Relaxed crystal structures

TlLu17Ga18O54 (P3m1), relaxed in r2SCAN:
{"group": "P3m1", "cell": {"a": 10.312, "c": 11.65}, "sites": [["Tl", "1a", 0, 0, 0.0009], ["Lu", "1b", "1/3", "2/3", -0.0003], ["Lu", "1c", "2/3", "1/3", 0], ["Lu", "1a", 0, 0, 0.5004], ["Lu", "1b", "1/3", "2/3", 0.5001], ["Lu", "1c", "2/3", "1/3", 0.4999], ["Lu", "6e", 0.334, -0.0002, 0.0427], ["Lu", "6e", 0.3336, 0, 0.5427], ["Ga", "3d", 0.1115, -0.1115, 0.2763], ["Ga", "3d", 0.4447, -0.4447, 0.2754], ["Ga", "3d", 0.778, -0.778, 0.2752], ["Ga", "3d", 0.222, -0.222, 0.775], ["Ga", "3d", 0.5553, -0.5553, 0.775], ["Ga", "3d", 0.8886, -0.8886, 0.7746], ["O", "1a", 0, 0, 0.2993], ["O", "1b", "1/3", "2/3", 0.299], ["O", "1c", "2/3", "1/3", 0.2988], ["O", "1a", 0, 0, 0.7959], ["O", "1b", "1/3", "2/3", 0.7988], ["O", "1c", "2/3", "1/3", 0.799], ["O", "6e", 0.3338, 0, 0.2555], ["O", "6e", 0.3336, -0.0003, 0.7544], ["O", "3d", 0.1035, -0.1035, 0.1137], ["O", "3d", 0.4348, -0.4348, 0.1122], ["O", "3d", 0.7683, -0.7683, 0.1122], ["O", "3d", 0.2318, -0.2318, 0.612], ["O", "3d", 0.5653, -0.5653, 0.612], ["O", "3d", 0.8983, -0.8983, 0.6118], ["O", "3d", 0.1205, -0.1205, 0.4374], ["O", "3d", 0.4538, -0.4538, 0.4371], ["O", "3d", 0.7872, -0.7872, 0.4369], ["O", "3d", 0.2129, -0.2129, 0.9368], ["O", "3d", 0.5462, -0.5462, 0.9368], ["O", "3d", 0.8772, -0.8772, 0.9352]]}

Lu17Ga18HfO53N (P3m1), relaxed in r2SCAN:
{"group": "P3m1", "cell": {"a": 10.282, "c": 11.66}, "sites": [["Hf", "1a", 0, 0, -0.0012], ["Lu", "1b", "1/3", "2/3", 0], ["Lu", "1c", "2/3", "1/3", 0.0003], ["Lu", "1a", 0, 0, 0.4984], ["Lu", "1b", "1/3", "2/3", 0.4997], ["Lu", "1c", "2/3", "1/3", 0.4988], ["Lu", "6e", 0.3326, -0.0009, 0.0431], ["Lu", "6e", 0.3325, -0.0007, 0.5426], ["Ga", "3d", 0.1062, -0.1062, 0.2764], ["Ga", "3d", 0.4445, -0.4445, 0.2749], ["Ga", "3d", 0.7793, -0.7793, 0.2743], ["Ga", "3d", 0.2221, -0.2221, 0.7759], ["Ga", "3d", 0.5555, -0.5555, 0.7751], ["Ga", "3d", 0.8884, -0.8884, 0.7745], ["N", "1a", 0, 0, 0.3023], ["O", "1b", "1/3", "2/3", 0.2984], ["O", "1c", "2/3", "1/3", 0.2972], ["O", "1a", 0, 0, 0.8041], ["O", "1b", "1/3", "2/3", 0.8003], ["O", "1c", "2/3", "1/3", 0.7997], ["O", "6e", 0.3292, -0.0023, 0.2519], ["O", "6e", 0.3332, 0.0007, 0.7573], ["O", "3d", 0.0967, -0.0967, 0.1036], ["O", "3d", 0.4349, -0.4349, 0.112], ["O", "3d", 0.7687, -0.7687, 0.1109], ["O", "3d", 0.2326, -0.2326, 0.614], ["O", "3d", 0.5654, -0.5654, 0.6127], ["O", "3d", 0.8984, -0.8984, 0.6131], ["O", "3d", 0.1238, -0.1238, 0.4403], ["O", "3d", 0.4543, -0.4543, 0.436], ["O", "3d", 0.7876, -0.7876, 0.4358], ["O", "3d", 0.2131, -0.2131, 0.9374], ["O", "3d", 0.546, -0.546, 0.9371], ["O", "3d", 0.8848, -0.8848, 0.9379]]}

Lu17Ga18ZrO53N (P3m1), relaxed in r2SCAN:
{"group": "P3m1", "cell": {"a": 10.293, "c": 11.652}, "sites": [["Zr", "1a", 0, 0, -0.0015], ["Lu", "1b", "1/3", "2/3", 0.0011], ["Lu", "1c", "2/3", "1/3", 0.0007], ["Lu", "1a", 0, 0, 0.4997], ["Lu", "1b", "1/3", "2/3", 0.499], ["Lu", "1c", "2/3", "1/3", 0.4988], ["Lu", "6e", 0.3336, -0.0005, 0.0433], ["Lu", "6e", 0.3339, 0, 0.5425], ["Ga", "3d", 0.1112, -0.1112, 0.2753], ["Ga", "3d", 0.4396, -0.4396, 0.2759], ["Ga", "3d", 0.7789, -0.7789, 0.2745], ["Ga", "3d", 0.2218, -0.2218, 0.7758], ["Ga", "3d", 0.5559, -0.5559, 0.7755], ["Ga", "3d", 0.8883, -0.8883, 0.7743], ["O", "1a", 0, 0, 0.2989], ["N", "1b", "1/3", "2/3", 0.302], ["O", "1c", "2/3", "1/3", 0.2974], ["O", "1a", 0, 0, 0.8031], ["O", "1b", "1/3", "2/3", 0.8002], ["O", "1c", "2/3", "1/3", 0.8002], ["O", "6e", 0.3297, -0.0021, 0.2522], ["O", "6e", 0.3335, 0.0016, 0.7575], ["O", "3d", 0.0964, -0.0964, 0.1084], ["O", "3d", 0.4365, -0.4365, 0.1087], ["O", "3d", 0.7687, -0.7687, 0.1112], ["O", "3d", 0.2312, -0.2312, 0.6135], ["O", "3d", 0.5659, -0.5659, 0.6135], ["O", "3d", 0.8991, -0.8991, 0.6129], ["O", "3d", 0.1205, -0.1205, 0.4373], ["O", "3d", 0.4574, -0.4574, 0.4392], ["O", "3d", 0.7875, -0.7875, 0.436], ["O", "3d", 0.212, -0.212, 0.9372], ["O", "3d", 0.5465, -0.5465, 0.9373], ["O", "3d", 0.885, -0.885, 0.9385]]}
